Relaxed structures from a DFT study of an adlayer of CH3C on Ni(111)

They can include metastable forms and reference structures, such as a clean host or a free molecule. Learned potentials proposed many of the starting structures, and made any amorphous part.

A slab (C18H27Ni64, net moment 28.1 μB), relaxed in rev-vdW-DF2 with the first 32 atoms held:
109
Lattice="9.8909 0 0 -4.9455 8.5658 0 0 0 22.5" pbc="T T F"
Ni 0 0 6
Ni 2.473 0 6
Ni 4.946 0 6
Ni 7.418 0 6
Ni -1.236 2.141 6
Ni 1.236 2.141 6
Ni 3.709 2.141 6
Ni 6.182 2.141 6
Ni -2.473 4.283 6
Ni 0 4.283 6
Ni 2.473 4.283 6
Ni 4.946 4.283 6
Ni -3.709 6.424 6
Ni -1.236 6.424 6
Ni 1.236 6.424 6
Ni 3.709 6.424 6
Ni 0 1.428 8.019
Ni 2.473 1.428 8.019
Ni 4.946 1.428 8.019
Ni 7.418 1.428 8.019
Ni -1.236 3.569 8.019
Ni 1.236 3.569 8.019
Ni 3.709 3.569 8.019
Ni 6.182 3.569 8.019
Ni -2.473 5.71 8.019
Ni 0 5.71 8.019
Ni 2.473 5.71 8.019
Ni 4.946 5.71 8.019
Ni -3.709 7.852 8.019
Ni -1.236 7.852 8.019
Ni 1.236 7.852 8.019
Ni 3.709 7.852 8.019
Ni 3.708 0.7 9.996
Ni 4.949 2.834 9.972
Ni 2.421 2.887 10.008
Ni -1.217 4.991 10.027
Ni 3.706 5.008 9.989
Ni 6.21 5.002 9.964
Ni -2.439 7.13 10.027
Ni 4.949 7.154 10.05
Ni 1.236 0.738 10.063
Ni 6.181 0.69 10.067
Ni 8.667 0.706 10.083
Ni 7.412 2.805 10.055
Ni -0.024 2.862 10.081
Ni 1.242 5.026 10.091
Ni 0.013 7.13 10.069
Ni 2.48 7.15 10.063
Ni 3.638 2.162 11.895
Ni 5.039 4.25 11.887
Ni 7.405 4.216 11.977
Ni -3.659 6.362 12.017
Ni 3.785 6.409 12.141
Ni -2.464 8.552 12.069
Ni 6.033 2.111 12.21
Ni 1.238 2.239 12.248
Ni 0.036 4.318 12.227
Ni 2.608 4.317 12.171
Ni -0.078 8.543 12.204
Ni 7.447 0.078 12.251
Ni 8.647 2.117 12.305
Ni -1.202 6.345 12.254
Ni 1.333 6.525 12.317
Ni -4.841 8.543 12.274
C 4.059 4.913 13.23
C 4.551 1.454 13.263
C -1.42 4.798 13.309
C -3.502 7.65 13.28
C 0.084 1.427 13.433
C 7.272 1.567 13.43
C 1.376 3.745 13.386
C -0.025 7.164 13.429
C 2.738 7.235 13.405
H 2.925 1.614 14.572
H 5.284 3.933 14.635
C 4.571 4.766 14.622
C 4.019 1.572 14.653
C -1.703 4.544 14.746
C -3.244 7.491 14.735
C 0.154 1.375 14.914
C 6.985 1.67 14.887
C 1.47 3.945 14.854
H 7.11 4.61 14.948
H 5.13 5.655 14.926
H -2.735 6.544 14.92
C 0.033 7.126 14.91
C 2.992 7.238 14.869
H -1.405 3.527 15.01
H 1.894 4.935 15.043
H 6.527 2.64 15.123
H 4.07 7.245 15.053
H -2.61 8.295 15.131
H 6.251 0.92 15.192
H 4.343 2.479 15.172
H 9.515 0.506 15.318
H 4.269 0.729 15.306
H 1.19 1.319 15.272
H 2.133 3.216 15.343
H 0.45 6.178 15.268
H 0.681 7.91 15.311
H -0.279 2.259 15.391
H 0.51 3.913 15.377
H 3.809 4.574 15.39
H -1.197 5.222 15.443
H 2.604 6.353 15.389
H -0.949 7.253 15.381
H -4.154 7.493 15.352
H 2.574 8.104 15.385
H 7.85 1.561 15.55

A slab (C20H30Ni64, net moment 28.1 μB), relaxed in rev-vdW-DF2 with the first 32 atoms held:
114
Lattice="9.8909 0 0 -4.9455 8.5658 0 0 0 22.5" pbc="T T F"
Ni 0 0 6
Ni 2.473 0 6
Ni 4.946 0 6
Ni 7.418 0 6
Ni -1.236 2.141 6
Ni 1.236 2.141 6
Ni 3.709 2.141 6
Ni 6.182 2.141 6
Ni -2.473 4.283 6
Ni 0 4.283 6
Ni 2.473 4.283 6
Ni 4.946 4.283 6
Ni -3.709 6.424 6
Ni -1.236 6.424 6
Ni 1.236 6.424 6
Ni 3.709 6.424 6
Ni 0 1.428 8.019
Ni 2.473 1.428 8.019
Ni 4.946 1.428 8.019
Ni 7.418 1.428 8.019
Ni -1.236 3.569 8.019
Ni 1.236 3.569 8.019
Ni 3.709 3.569 8.019
Ni 6.182 3.569 8.019
Ni -2.473 5.71 8.019
Ni 0 5.71 8.019
Ni 2.473 5.71 8.019
Ni 4.946 5.71 8.019
Ni -3.709 7.852 8.019
Ni -1.236 7.852 8.019
Ni 1.236 7.852 8.019
Ni 3.709 7.852 8.019
Ni 1.245 0.724 10.024
Ni 3.726 0.705 10.036
Ni 8.643 0.708 10.034
Ni 4.956 2.845 10.047
Ni 7.411 2.841 10.033
Ni 2.477 2.851 10.041
Ni -1.221 4.994 10.024
Ni 1.238 4.998 10.042
Ni 3.694 4.985 10.034
Ni 6.173 4.991 10.007
Ni -2.474 7.134 9.992
Ni 2.471 7.149 10.048
Ni 4.939 7.128 10.008
Ni 0.004 7.152 10.037
Ni 6.198 0.72 10.099
Ni 0.002 2.853 10.068
Ni -2.473 4.297 11.999
Ni -4.924 8.545 12.002
Ni -1.219 2.141 12.131
Ni 3.707 2.113 12.12
Ni 4.925 4.294 12.097
Ni -1.263 6.431 12.076
Ni 1.216 6.42 12.121
Ni 3.717 6.387 12.101
Ni 6.172 6.411 12.072
Ni -2.473 8.528 12.072
Ni 4.986 0.014 12.159
Ni 1.257 2.112 12.204
Ni 2.429 4.249 12.178
Ni -0.01 4.299 12.206
Ni 6.185 2.186 12.427
Ni 2.522 8.531 12.427
C 8.934 0.74 13.323
C 2.545 1.298 13.312
C 7.591 3.072 13.321
C 4.975 5.713 13.29
C -0.07 5.819 13.313
C -2.503 7.115 13.271
C 4.761 2.976 13.367
C 1.193 3.536 13.387
C 2.489 6.905 13.368
C 6.092 0.652 13.505
C -2.566 7.077 14.739
C 9.238 0.742 14.767
C 2.632 1.173 14.775
C 4.61 3.092 14.826
C 7.741 3.336 14.765
C 5.011 5.741 14.758
C -0.135 5.961 14.776
C 2.514 6.72 14.828
C 1.171 3.522 14.872
H 3.499 0.569 15.034
C 6.013 0.61 14.985
H -0.097 1.633 15.047
H -1.102 3.378 15.047
H 7.295 4.301 15.037
H -0.224 7.015 15.032
H 4.909 8.443 15.041
H 3.728 3.685 15.069
H 2.586 5.659 15.074
H -2.582 6.058 15.114
H 5.015 6.755 15.15
H -3.456 7.572 15.116
H 1.749 0.702 15.208
H 5.89 5.244 15.16
H 4.17 5.257 15.229
H -0.985 5.434 15.211
H -1.738 7.554 15.247
H 2.762 2.103 15.299
H 4.47 2.144 15.316
H 1.148 2.525 15.29
H 5.469 3.552 15.313
H 0.296 4 15.292
H 2.034 4.021 15.341
H 0.734 5.609 15.301
H 1.623 7.074 15.316
H 3.341 7.234 15.315
H 5.122 0.094 15.375
H 6.863 0.117 15.448
H 8.36 0.728 15.422
H 6.01 1.593 15.446
H 7.292 2.581 15.42

A slab (C20H30Ni64, net moment 28.2 μB), relaxed in rev-vdW-DF2 with the first 32 atoms held:
114
Lattice="9.8909 0 0 -4.9455 8.5658 0 0 0 22.5" pbc="T T F"
Ni 0 0 6
Ni 2.473 0 6
Ni 4.946 0 6
Ni 7.418 0 6
Ni -1.236 2.141 6
Ni 1.236 2.141 6
Ni 3.709 2.141 6
Ni 6.182 2.141 6
Ni -2.473 4.283 6
Ni 0 4.283 6
Ni 2.473 4.283 6
Ni 4.946 4.283 6
Ni -3.709 6.424 6
Ni -1.236 6.424 6
Ni 1.236 6.424 6
Ni 3.709 6.424 6
Ni 0 1.428 8.019
Ni 2.473 1.428 8.019
Ni 4.946 1.428 8.019
Ni 7.418 1.428 8.019
Ni -1.236 3.569 8.019
Ni 1.236 3.569 8.019
Ni 3.709 3.569 8.019
Ni 6.182 3.569 8.019
Ni -2.473 5.71 8.019
Ni 0 5.71 8.019
Ni 2.473 5.71 8.019
Ni 4.946 5.71 8.019
Ni -3.709 7.852 8.019
Ni -1.236 7.852 8.019
Ni 1.236 7.852 8.019
Ni 3.709 7.852 8.019
Ni 1.247 0.72 10.02
Ni 3.732 0.711 10.035
Ni 8.643 0.71 10.04
Ni 7.415 2.841 10.035
Ni 2.479 2.852 10.04
Ni 4.962 2.852 10.046
Ni -1.218 4.994 10.022
Ni 1.238 4.997 10.043
Ni 3.693 4.984 10.035
Ni 6.176 4.996 10.004
Ni -2.469 7.135 9.989
Ni 4.937 7.129 10.005
Ni 0.004 7.154 10.038
Ni 2.467 7.151 10.047
Ni 6.2 0.723 10.102
Ni 0.003 2.849 10.07
Ni -2.471 4.298 11.99
Ni -4.923 8.546 12.002
Ni 3.732 2.141 12.112
Ni 4.938 4.326 12.099
Ni -3.707 6.43 12.064
Ni -1.259 6.426 12.08
Ni 1.2 6.415 12.121
Ni 3.704 6.39 12.088
Ni -2.453 8.536 12.062
Ni 4.995 0.015 12.169
Ni -1.215 2.144 12.157
Ni 1.28 2.09 12.193
Ni 2.422 4.242 12.196
Ni -0.006 4.283 12.2
Ni 6.18 2.185 12.437
Ni 2.534 8.525 12.441
C 8.947 0.738 13.339
C 2.597 1.3 13.302
C 7.576 3.083 13.324
C -0.08 5.789 13.319
C 4.976 5.766 13.28
C -2.49 7.134 13.268
C 4.773 3.015 13.371
C 1.174 3.494 13.384
C 2.474 6.887 13.365
C 6.105 0.649 13.514
C 5.012 5.931 14.742
C -2.511 7.171 14.737
C 9.282 0.738 14.778
C 2.806 1.255 14.759
C 4.635 3.269 14.818
C 7.64 3.386 14.766
C -0.169 5.864 14.787
C 2.43 6.653 14.817
H 0.459 0.54 14.9
C 1.095 3.38 14.865
C 6.069 0.594 14.999
H 3.743 0.742 14.967
H 3.72 3.84 14.999
H 7.2 4.371 14.964
H 2.476 5.579 15.022
H 4.987 6.99 14.987
H -1.225 3.428 15.126
H -0.252 6.898 15.112
H -3.394 7.676 15.122
H 2.877 2.233 15.193
H 1.038 2.349 15.188
H 5.466 3.846 15.202
H -1.043 5.339 15.166
H 5.911 5.517 15.192
H -2.501 6.182 15.189
H -1.657 7.688 15.157
H 2.025 0.757 15.337
H -0.827 1.683 15.28
H 0.206 3.84 15.275
H 0.678 5.462 15.315
H 4.198 5.461 15.273
H 1.531 7.033 15.267
H 7.031 0.315 15.434
H 7.125 2.662 15.408
H 1.935 3.848 15.406
H 3.235 7.115 15.383
H 0.379 8.455 15.4
H 3.815 8.539 15.363
H 5.831 1.549 15.46
H 4.575 2.399 15.461

A slab (C20H30Ni64, net moment 27.7 μB), relaxed in rev-vdW-DF2 with the first 32 atoms held:
114
Lattice="9.8909 0 0 -4.9455 8.5658 0 0 0 22.5" pbc="T T F"
Ni 0 0 6
Ni 2.473 0 6
Ni 4.946 0 6
Ni 7.418 0 6
Ni -1.236 2.141 6
Ni 1.236 2.141 6
Ni 3.709 2.141 6
Ni 6.182 2.141 6
Ni -2.473 4.283 6
Ni 0 4.283 6
Ni 2.473 4.283 6
Ni 4.946 4.283 6
Ni -3.709 6.424 6
Ni -1.236 6.424 6
Ni 1.236 6.424 6
Ni 3.709 6.424 6
Ni 0 1.428 8.019
Ni 2.473 1.428 8.019
Ni 4.946 1.428 8.019
Ni 7.418 1.428 8.019
Ni -1.236 3.569 8.019
Ni 1.236 3.569 8.019
Ni 3.709 3.569 8.019
Ni 6.182 3.569 8.019
Ni -2.473 5.71 8.019
Ni 0 5.71 8.019
Ni 2.473 5.71 8.019
Ni 4.946 5.71 8.019
Ni -3.709 7.852 8.019
Ni -1.236 7.852 8.019
Ni 1.236 7.852 8.019
Ni 3.709 7.852 8.019
Ni 1.234 0.691 10.036
Ni 6.179 0.682 10.034
Ni 8.652 0.706 10.04
Ni -0.01 2.865 10.008
Ni 2.483 2.861 10.038
Ni 4.935 2.852 10.015
Ni 7.449 2.865 10.004
Ni 1.234 5.001 10.047
Ni 3.708 4.985 10.013
Ni 6.202 4.978 10.028
Ni -2.463 7.147 10.044
Ni 2.453 7.14 10.031
Ni 4.953 7.135 10.006
Ni 3.725 0.72 10.076
Ni -1.225 5.018 10.065
Ni -0.012 7.143 10.11
Ni 6.21 2.149 11.909
Ni 1.209 2.14 11.957
Ni 3.704 6.401 11.99
Ni 8.665 2.074 12.133
Ni 4.971 4.289 12.065
Ni 6.199 6.37 12.076
Ni 2.491 0.007 12.156
Ni 0.002 4.239 12.151
Ni 7.457 4.212 12.163
Ni 2.473 4.317 12.18
Ni 1.231 6.398 12.182
Ni 2.505 8.534 12.191
Ni 4.957 8.521 12.195
Ni -1.285 6.412 12.283
Ni 3.688 2.212 12.364
Ni 0.043 8.562 12.402
C 4.926 6.983 13.218
C 2.234 1.461 13.27
C 5.173 1.624 13.29
C -1.188 3.446 13.346
C 8.673 0.719 13.393
C 3.773 3.807 13.392
C 1.194 4.963 13.355
C -2.621 5.589 13.363
C 1.387 7.745 13.446
C -1.324 7.855 13.456
H 6.022 3.059 14.539
C 5.766 2.001 14.577
C 4.657 6.617 14.614
C 1.839 1.546 14.68
H 6.703 1.474 14.657
H 1.195 2.414 14.82
C -1.15 3.331 14.816
C 1.137 4.945 14.827
C -2.714 5.551 14.84
H 5.037 5.628 14.783
H 3.579 6.552 14.774
C 8.697 0.626 14.877
H 1.274 0.653 14.947
C 3.835 3.891 14.88
C 1.371 7.682 14.927
C -1.431 7.974 14.932
H -0.395 2.618 15.13
H 7.784 3.01 15.234
H 6.652 4.662 15.215
H 0.209 5.403 15.181
H 3.492 8.208 15.21
H 4.035 0.295 15.305
H -0.22 0.83 15.32
H 1.201 3.945 15.261
H 4.84 4.014 15.287
H -0.903 4.236 15.346
H 3.275 4.726 15.279
H -1.731 5.543 15.306
H 1.931 5.522 15.294
H -3.199 6.421 15.264
H 0.552 7.075 15.274
H -2.466 8.025 15.271
H 6.206 0.072 15.433
H 8.009 1.277 15.412
H 2.653 1.617 15.41
H 3.441 2.998 15.368
H 2.251 7.215 15.369
H 5.098 7.277 15.377
H 5.165 1.811 15.486
H -1.013 7.122 15.471

A slab (C20H30Ni64, net moment 27.8 μB), relaxed in rev-vdW-DF2 with the first 32 atoms held:
114
Lattice="9.8909 0 0 -4.9455 8.5658 0 0 0 22.5" pbc="T T F"
Ni 0 0 6
Ni 2.473 0 6
Ni 4.946 0 6
Ni 7.418 0 6
Ni -1.236 2.141 6
Ni 1.236 2.141 6
Ni 3.709 2.141 6
Ni 6.182 2.141 6
Ni -2.473 4.283 6
Ni 0 4.283 6
Ni 2.473 4.283 6
Ni 4.946 4.283 6
Ni -3.709 6.424 6
Ni -1.236 6.424 6
Ni 1.236 6.424 6
Ni 3.709 6.424 6
Ni 0 1.428 8.019
Ni 2.473 1.428 8.019
Ni 4.946 1.428 8.019
Ni 7.418 1.428 8.019
Ni -1.236 3.569 8.019
Ni 1.236 3.569 8.019
Ni 3.709 3.569 8.019
Ni 6.182 3.569 8.019
Ni -2.473 5.71 8.019
Ni 0 5.71 8.019
Ni 2.473 5.71 8.019
Ni 4.946 5.71 8.019
Ni -3.709 7.852 8.019
Ni -1.236 7.852 8.019
Ni 1.236 7.852 8.019
Ni 3.709 7.852 8.019
Ni 1.238 0.684 10.027
Ni 6.179 0.695 9.998
Ni 8.663 0.699 10.05
Ni -0.033 2.871 10.006
Ni 2.477 2.874 10.01
Ni 4.925 2.858 10.025
Ni 7.439 2.856 10.014
Ni 3.726 4.988 10.023
Ni 0.002 7.129 10.035
Ni 2.468 7.146 10.032
Ni 4.986 7.134 10.012
Ni 3.691 0.719 10.067
Ni -1.241 5.012 10.076
Ni 1.234 4.974 10.054
Ni 6.194 4.986 10.059
Ni -2.452 7.137 10.107
Ni 6.184 2.133 11.922
Ni 1.214 2.162 11.89
Ni 3.764 6.431 11.957
Ni 1.235 6.383 12.109
Ni -0.02 8.551 12.088
Ni 8.695 2.038 12.182
Ni 3.674 2.181 12.194
Ni -2.42 4.196 12.183
Ni -0.006 4.224 12.203
Ni 5 4.245 12.215
Ni 2.537 4.332 12.243
Ni 6.219 6.355 12.185
Ni 4.939 8.494 12.178
Ni 2.451 8.556 12.217
Ni -1.192 6.42 12.285
Ni -2.499 8.561 12.369
C 6.086 0.845 13.2
C 2.27 1.621 13.246
C 2.606 5.915 13.231
C 8.693 0.613 13.415
C -1.221 3.412 13.393
C 3.799 3.582 13.446
C 6.268 4.931 13.374
C 0.097 5.628 13.387
C -3.821 7.715 13.427
C -1.12 7.904 13.432
H 0.694 1.493 14.549
C 5.839 1.453 14.521
C 1.651 1.99 14.528
H 1.442 3.06 14.515
H 4.774 1.629 14.558
H 6.328 2.426 14.57
C 2.884 6.276 14.63
H 3.966 6.385 14.73
C 6.363 4.915 14.847
H 2.396 7.23 14.839
C 8.644 0.529 14.9
C -1.236 3.294 14.868
C 3.734 3.64 14.942
C 0.255 5.596 14.859
C -3.793 7.663 14.905
C -0.98 8.054 14.906
H 7.892 2.599 15.206
H 0.783 4.696 15.199
H -2.596 5.386 15.173
H 0.794 6.459 15.239
H -2.97 7.056 15.247
H 0.064 8.066 15.215
H 3.861 8.09 15.25
H 3.497 0.406 15.278
H 7.683 0.817 15.312
H -0.281 2.943 15.267
H 2.734 3.857 15.317
H 6.335 3.91 15.278
H 5.568 5.478 15.337
H 1.269 0.061 15.397
H 6.094 0.881 15.425
H -0.515 1.127 15.444
H -1.441 4.209 15.401
H 4.362 4.418 15.356
H -0.702 5.622 15.383
H 2.564 5.574 15.399
H 5.217 7.205 15.356
H 2.203 1.746 15.451
H 4.03 2.718 15.454
H -1.425 7.238 15.478

A slab (C22H33Ni64, net moment 27.5 μB), relaxed in rev-vdW-DF2 with the first 32 atoms held:
119
Lattice="9.8909 0 0 -4.9455 8.5658 0 0 0 22.5" pbc="T T F"
Ni 0 0 6
Ni 2.473 0 6
Ni 4.946 0 6
Ni 7.418 0 6
Ni -1.236 2.141 6
Ni 1.236 2.141 6
Ni 3.709 2.141 6
Ni 6.182 2.141 6
Ni -2.473 4.283 6
Ni 0 4.283 6
Ni 2.473 4.283 6
Ni 4.946 4.283 6
Ni -3.709 6.424 6
Ni -1.236 6.424 6
Ni 1.236 6.424 6
Ni 3.709 6.424 6
Ni 0 1.428 8.019
Ni 2.473 1.428 8.019
Ni 4.946 1.428 8.019
Ni 7.418 1.428 8.019
Ni -1.236 3.569 8.019
Ni 1.236 3.569 8.019
Ni 3.709 3.569 8.019
Ni 6.182 3.569 8.019
Ni -2.473 5.71 8.019
Ni 0 5.71 8.019
Ni 2.473 5.71 8.019
Ni 4.946 5.71 8.019
Ni -3.709 7.852 8.019
Ni -1.236 7.852 8.019
Ni 1.236 7.852 8.019
Ni 3.709 7.852 8.019
Ni 1.182 0.746 9.998
Ni 3.724 0.732 9.981
Ni 6.216 0.711 10.031
Ni 4.976 2.816 9.998
Ni 3.711 4.976 10.018
Ni 6.197 4.97 10.022
Ni -2.479 7.12 9.965
Ni 0.01 7.115 10.008
Ni 4.942 7.165 10.011
Ni 8.638 0.735 10.13
Ni -0.005 2.859 10.117
Ni 2.468 2.861 10.065
Ni 7.453 2.87 10.102
Ni -1.213 4.991 10.066
Ni 1.256 4.984 10.084
Ni 2.47 7.149 10.051
Ni -2.517 8.561 11.847
Ni 5.036 4.126 12.024
Ni 3.758 6.386 12.017
Ni 6.143 6.395 12
Ni 0.051 8.553 11.994
Ni 3.757 2.119 12.125
Ni 1.234 6.407 12.147
Ni 1.313 2.11 12.191
Ni 6.343 2.069 12.15
Ni 0.04 4.315 12.223
Ni -1.3 6.459 12.161
Ni -4.909 8.517 12.223
Ni -2.433 4.329 12.257
Ni 2.516 4.301 12.399
Ni 2.514 8.513 12.409
Ni -1.096 2.145 12.531
C -1.317 8.04 13.078
C 4.004 5.035 13.226
C 5.085 2.657 13.296
C -2.632 5.868 13.338
C 2.537 2.747 13.421
C 3.834 7.64 13.385
C 1.088 7.789 13.352
C 0.292 1.268 13.506
C -1.172 3.728 13.49
C 1.192 5.097 13.467
C 7.427 1.437 13.568
H 2.187 0.336 14.167
C 3.228 0.104 14.332
H 3.767 1.033 14.36
C 4.642 5.146 14.535
H 5.511 4.522 14.552
H 5.063 6.125 14.566
C 5.153 2.628 14.772
C -2.752 6.243 14.789
C 3.589 7.412 14.837
C 0.694 7.789 14.771
C 2.464 2.802 14.901
C -1.286 3.971 14.939
H 2.967 6.533 14.903
H -3.376 7.14 14.888
H -0.165 7.135 14.88
C 0.423 1.073 14.986
C 1.191 5.132 14.951
H 5.279 0.191 15.095
C 7.466 1.46 15.055
H 6.034 3.139 15.141
H 5.21 1.614 15.151
H 1.427 2.836 15.175
H -0.941 4.96 15.197
H -1.783 6.479 15.237
H -0.12 0.211 15.333
H 4.351 3.091 15.309
H 2.888 3.713 15.313
H 7.563 3.954 15.264
H -1.62 8.183 15.306
H 3.028 8.204 15.292
H 1.423 0.884 15.36
H 8.448 1.222 15.418
H 0.875 4.204 15.396
H 2.173 5.335 15.393
H 6.71 5.485 15.447
H 0.516 5.846 15.393
H 2.883 1.971 15.47
H 7.296 2.418 15.505
H 4.064 4.991 15.463
H 4.437 7.242 15.51
H 1.444 7.474 15.492
H 6.775 0.807 15.577
H 0.082 1.919 15.595
H -0.744 3.27 15.583

A slab (C22H33Ni64, net moment 27.4 μB), relaxed in rev-vdW-DF2 with the first 32 atoms held:
119
Lattice="9.8909 0 0 -4.9455 8.5658 0 0 0 22.5" pbc="T T F"
Ni 0 0 6
Ni 2.473 0 6
Ni 4.946 0 6
Ni 7.418 0 6
Ni -1.236 2.141 6
Ni 1.236 2.141 6
Ni 3.709 2.141 6
Ni 6.182 2.141 6
Ni -2.473 4.283 6
Ni 0 4.283 6
Ni 2.473 4.283 6
Ni 4.946 4.283 6
Ni -3.709 6.424 6
Ni -1.236 6.424 6
Ni 1.236 6.424 6
Ni 3.709 6.424 6
Ni 0 1.428 8.019
Ni 2.473 1.428 8.019
Ni 4.946 1.428 8.019
Ni 7.418 1.428 8.019
Ni -1.236 3.569 8.019
Ni 1.236 3.569 8.019
Ni 3.709 3.569 8.019
Ni 6.182 3.569 8.019
Ni -2.473 5.71 8.019
Ni 0 5.71 8.019
Ni 2.473 5.71 8.019
Ni 4.946 5.71 8.019
Ni -3.709 7.852 8.019
Ni -1.236 7.852 8.019
Ni 1.236 7.852 8.019
Ni 3.709 7.852 8.019
Ni 6.181 0.728 9.983
Ni 8.695 0.718 9.975
Ni 7.431 2.858 10.017
Ni -1.254 4.994 10.043
Ni 1.239 4.981 10
Ni -0.023 7.149 9.994
Ni 2.497 7.101 9.993
Ni 1.235 0.722 10.084
Ni 3.703 0.716 10.054
Ni 2.475 2.832 10.079
Ni 0.022 2.861 10.052
Ni 4.94 2.869 10.074
Ni 3.708 4.973 10.057
Ni 6.181 5.006 10.08
Ni 4.953 7.118 10.068
Ni -2.502 7.151 10.061
Ni 2.521 8.549 11.881
Ni 1.184 6.412 11.994
Ni 4.993 0.043 12.139
Ni -1.201 2.089 12.063
Ni 6.239 2.153 12.108
Ni 2.398 4.248 12.127
Ni -0.04 4.317 12.115
Ni -1.29 6.471 12.075
Ni 4.911 8.465 12.147
Ni 2.489 0.066 12.195
Ni 3.739 2.158 12.218
Ni -2.45 4.25 12.175
Ni 3.687 6.323 12.204
Ni 4.982 4.272 12.261
Ni 1.211 2.119 12.367
Ni -3.703 6.442 12.445
C 1.404 7.843 13.1
C -0.07 5.798 13.245
C -0.142 1.278 13.347
C 5.054 1.478 13.34
C 7.534 2.753 13.308
C 1.125 3.665 13.39
C 3.602 4.838 13.363
C -2.334 7.254 13.402
C 2.566 1.447 13.486
C 6.287 4.904 13.475
C 4.78 7.145 13.483
C 2.037 7.809 14.421
H 2.824 8.554 14.371
H 2.509 6.835 14.476
C 0.046 6.108 14.676
C -0.103 1.038 14.793
C 5.268 1.374 14.792
C 7.668 2.583 14.762
C 0.881 3.719 14.846
C 3.47 4.589 14.81
H -0.123 7.164 14.786
H 2.873 3.708 14.886
C 6.495 4.864 14.939
C -2.223 7.412 14.856
H 0.757 0.416 14.961
H 6.302 1.188 14.985
C 2.691 1.553 14.964
H 7.862 1.552 15.002
H -0.185 3.827 15.01
C 4.686 7.016 14.971
H 1.043 5.968 15.072
H -1.326 7.958 15.109
H 8.964 0.464 15.188
H -1.4 3.156 15.183
H -2.341 4.707 15.167
H 4.629 5.982 15.219
H 4.789 0.514 15.266
H 3.21 2.445 15.283
H -0.644 5.57 15.335
H -3.03 8.006 15.263
H 1.457 7.96 15.337
H 3.276 0.791 15.429
H 4.985 2.273 15.354
H 6.819 2.837 15.366
H 1.213 2.857 15.392
H 5.934 4.077 15.45
H 4.385 4.352 15.355
H 1.331 4.525 15.395
H 2.934 5.355 15.387
H -2.155 6.511 15.449
H 1.78 1.497 15.543
H -0.051 1.897 15.452
H 6.218 5.764 15.457
H 3.818 7.436 15.47
H 5.523 7.384 15.554

A slab (C22H33Ni64, net moment 27.4 μB), relaxed in rev-vdW-DF2 with the first 32 atoms held:
119
Lattice="9.8909 0 0 -4.9455 8.5658 0 0 0 22.5" pbc="T T F"
Ni 0 0 6
Ni 2.473 0 6
Ni 4.946 0 6
Ni 7.418 0 6
Ni -1.236 2.141 6
Ni 1.236 2.141 6
Ni 3.709 2.141 6
Ni 6.182 2.141 6
Ni -2.473 4.283 6
Ni 0 4.283 6
Ni 2.473 4.283 6
Ni 4.946 4.283 6
Ni -3.709 6.424 6
Ni -1.236 6.424 6
Ni 1.236 6.424 6
Ni 3.709 6.424 6
Ni 0 1.428 8.019
Ni 2.473 1.428 8.019
Ni 4.946 1.428 8.019
Ni 7.418 1.428 8.019
Ni -1.236 3.569 8.019
Ni 1.236 3.569 8.019
Ni 3.709 3.569 8.019
Ni 6.182 3.569 8.019
Ni -2.473 5.71 8.019
Ni 0 5.71 8.019
Ni 2.473 5.71 8.019
Ni 4.946 5.71 8.019
Ni -3.709 7.852 8.019
Ni -1.236 7.852 8.019
Ni 1.236 7.852 8.019
Ni 3.709 7.852 8.019
Ni 2.481 7.083 9.948
Ni 3.705 0.724 10.039
Ni 6.153 0.731 10.006
Ni 8.7 0.708 9.979
Ni 0.003 2.856 10.039
Ni 4.94 2.863 10.047
Ni 7.406 2.874 10.03
Ni 0.008 7.136 10.018
Ni 4.968 7.138 10.017
Ni -2.458 7.169 10.05
Ni 1.25 0.735 10.072
Ni 2.46 2.871 10.078
Ni -1.25 4.999 10.073
Ni 1.225 4.981 10.073
Ni 3.711 4.976 10.072
Ni 6.181 4.993 10.081
Ni 2.499 8.495 11.804
Ni 8.593 2.07 12.039
Ni 4.958 0 12.141
Ni 3.702 2.161 12.122
Ni -3.628 6.456 12.099
Ni -1.17 6.468 12.123
Ni 1.282 6.461 12.088
Ni 3.773 6.461 12.062
Ni 0.042 0.017 12.194
Ni 6.14 2.162 12.21
Ni -0.071 4.266 12.168
Ni 4.928 4.296 12.232
Ni 2.468 0.095 12.285
Ni 1.201 2.212 12.273
Ni 2.433 4.365 12.337
Ni 7.393 4.307 12.376
C 7.363 1.146 13.095
C -1.229 3.373 13.341
C 2.559 5.949 13.349
C 0.091 7.107 13.328
C 4.991 7.078 13.281
C 3.837 0.8 13.364
C 3.699 3.516 13.383
C -2.371 5.874 13.367
C 1.155 0.813 13.467
C 6.096 3.557 13.494
C 1.11 3.672 13.471
H 2.095 8.092 14.175
C 7.401 0.512 14.415
C -1.235 2.863 14.726
C 5.264 6.912 14.713
H 8.412 0.419 14.818
C 3.917 0.606 14.825
H -0.432 2.155 14.835
C 3.552 3.216 14.806
C -2.19 5.862 14.835
C 2.833 6.11 14.795
C 0.304 6.93 14.781
H 7.758 2.32 14.908
H 2.632 2.672 14.915
C 1.007 3.918 14.936
H 0.637 5.919 14.877
H -3.632 7.256 14.878
C 1.132 0.819 14.957
C 6.094 3.522 14.99
H 3.702 5.525 15.036
H 5.248 5.86 14.984
H 3.079 7.13 15.036
H -1.408 8.18 15.015
H -1.296 5.301 15.092
H 4.945 0.658 15.203
H 6.748 0.925 15.203
H 4.328 2.574 15.154
H 0.156 4.549 15.159
H 1.062 7.576 15.208
H 1.873 4.4 15.335
H -2.084 6.859 15.265
H 1.768 0.082 15.443
H 0.136 0.645 15.38
H 1.475 1.757 15.385
H 5.925 2.522 15.417
H 7.02 3.841 15.432
H 5.346 4.183 15.432
H -3.003 5.444 15.408
H 4.642 7.449 15.435
H 3.312 1.224 15.468
H 3.537 4.04 15.524
H 2.096 5.863 15.549
H -0.503 7.012 15.49
H 0.865 3.073 15.608
H -1.176 3.577 15.555
